Relaxed structures: In0.1875Ga0.8125As0.5625P0.4375/In0.5Al0.5P on GaAs(001)

Each layer is strained to the substrate's lattice, and an alloy is one quasirandom cell.

A superlattice of the two layers (Al12As13Ga20In16P35), relaxed in r2SCAN:
96
Lattice="7.9917 0 0 0 7.9917 0 0 0 33.9149" pbc="T T T"
Ga 4.005 4.011 0.702
Ga 7.984 4.003 0.71
In 0.038 7.974 0.734
Ga 3.971 7.959 0.748
As 2.018 4.013 2.119
As 5.976 3.988 2.133
P 2.1 7.964 2.204
As 5.908 7.987 2.215
Ga 2.079 1.969 3.512
Ga 5.927 2.011 3.576
Ga 2.04 6.009 3.562
Ga 5.969 5.968 3.566
P 7.987 5.928 4.821
As 0.019 2.057 4.869
P 4.017 5.997 4.923
P 3.989 1.98 4.954
Ga 4.005 4.007 6.219
Ga 7.981 4.064 6.257
Ga 4.014 7.962 6.314
In 7.972 7.922 6.366
As 2.023 4.102 7.61
As 5.963 4.01 7.692
P 2.114 7.877 7.713
P 5.879 7.98 7.799
In 2.031 1.985 9.091
Ga 5.941 1.977 9.109
Ga 2.092 6.003 9.131
Ga 5.909 6.018 9.148
As 7.897 2.066 10.544
As 0.013 5.937 10.455
P 3.99 6.005 10.575
As 4.073 1.984 10.668
Ga 4.006 4.066 11.947
Ga 7.976 4.024 11.973
Ga 3.976 7.92 12.025
In 0.037 7.973 12.06
As 2.021 4.008 13.368
As 5.969 4.037 13.392
P 2.115 7.978 13.496
As 5.896 7.958 13.518
Ga 2.094 1.987 14.797
Ga 5.911 2.034 14.81
Ga 2.04 6.002 14.825
Ga 5.967 5.962 14.896
As -0.001 2.084 16.11
P 0.021 5.917 16.117
P 4.009 2.013 16.238
P 3.985 5.983 16.226
Al 3.998 4.013 17.558
Al 7.99 4.052 17.557
Al 4.01 7.98 17.552
In 7.973 7.954 17.609
P 2 4.004 18.835
P 5.99 4.099 18.89
P 2.123 0.006 18.95
P 5.863 7.901 19.024
In 2.037 2.041 20.428
In 5.959 2.042 20.407
In 2.045 5.964 20.432
Al 5.953 5.961 20.384
P 7.874 5.994 21.758
P 7.988 1.999 21.891
P 4.124 5.879 21.892
P 4.004 2.11 22.011
Al 4.03 4.03 23.37
In 7.949 4.037 23.364
In 4.032 7.957 23.366
In 7.947 7.952 23.362
P 2.102 4.114 24.736
P 5.878 4 24.854
P 1.992 7.887 24.85
P 5.992 0.003 24.967
In 2.032 2.038 26.213
Al 5.959 2.032 26.217
Al 2.028 5.964 26.203
Al 5.961 5.966 26.208
P 7.987 5.873 27.464
P 7.878 2.114 27.579
P 3.998 5.997 27.577
P 4.111 1.994 27.695
Al 4.029 4.03 28.94
In 7.949 7.954 28.927
Al 7.947 4.032 28.953
Al 4.031 7.955 28.969
P 2.004 4.001 30.174
P 5.973 4.114 30.328
P 2.085 7.99 30.29
P 5.898 7.873 30.428
In 2.037 2.039 31.766
In 5.957 2.023 31.796
In 2.023 5.955 31.775
Al 5.962 5.965 31.829
P 7.907 5.895 33.191
P 0.014 2.09 33.26
P 4.073 5.985 33.284
P 3.983 1.989 33.373
